Relaxed crystal structures

PmTiSbO6 (P312), relaxed in HSE06:
{"group": "P312", "cell": {"a": 5.187, "c": 5.037}, "sites": [["Pm", "1a", 0, 0, 0], ["Ti", "1d", "1/3", "2/3", 0.5], ["Sb", "1f", "2/3", "1/3", 0.5], ["O", "6l", 0.0021, 0.3698, 0.2857]]}

PmTiNbO6 (P312), relaxed in HSE06:
{"group": "P312", "cell": {"a": 5.177, "c": 5.018}, "sites": [["Pm", "1a", 0, 0, 0], ["Ti", "1d", "1/3", "2/3", 0.5], ["Nb", "1f", "2/3", "1/3", 0.5], ["O", "6l", 0.0031, 0.3698, 0.2861]]}

Ti3GeO8 (Cmmm), relaxed in HSEsol:
{"group": "Cmmm", "cell": {"a": 6.361, "b": 6.375, "c": 5.828}, "sites": [["Ge", "2a", 0, 0, 0], ["Ti", "2d", 0, 0, 0.5], ["Ti", "4l", 0, 0.5, 0.2479], ["O", "4g", 0.2998, 0, 0], ["O", "4h", 0.3051, 0, 0.5], ["O", "8n", 0, 0.1929, 0.2429]]}

Ba2Ti3Nb4O18 (P21/c), relaxed in HSE06:
{"group": "P2_1/c", "cell": {"a": 10.038, "b": 9.946, "c": 7.386, "beta": 111.61}, "sites": [["Ba", "4e", 0.2015, 0.0868, 0.5631], ["Ti", "2a", 0, 0, 0], ["Ti", "4e", 0.3772, 0.0146, 0.0891], ["Nb", "4e", 0.1042, 0.7446, 0.3476], ["Nb", "4e", 0.4863, 0.7263, 0.9904], ["O", "4e", 0.0202, 0.5908, 0.7446], ["O", "4e", 0.0669, 0.1611, 0.1458], ["O", "4e", 0.0984, 0.6662, 0.1213], ["O", "4e", 0.1919, 0.5667, 0.5189], ["O", "4e", 0.2989, 0.6782, 0.9588], ["O", "4e", 0.3242, 0.1708, 0.9576], ["O", "4e", 0.4073, 0.0923, 0.3391], ["O", "4e", 0.4192, 0.5851, 0.3881], ["O", "4e", 0.4917, 0.6598, 0.7527]]}
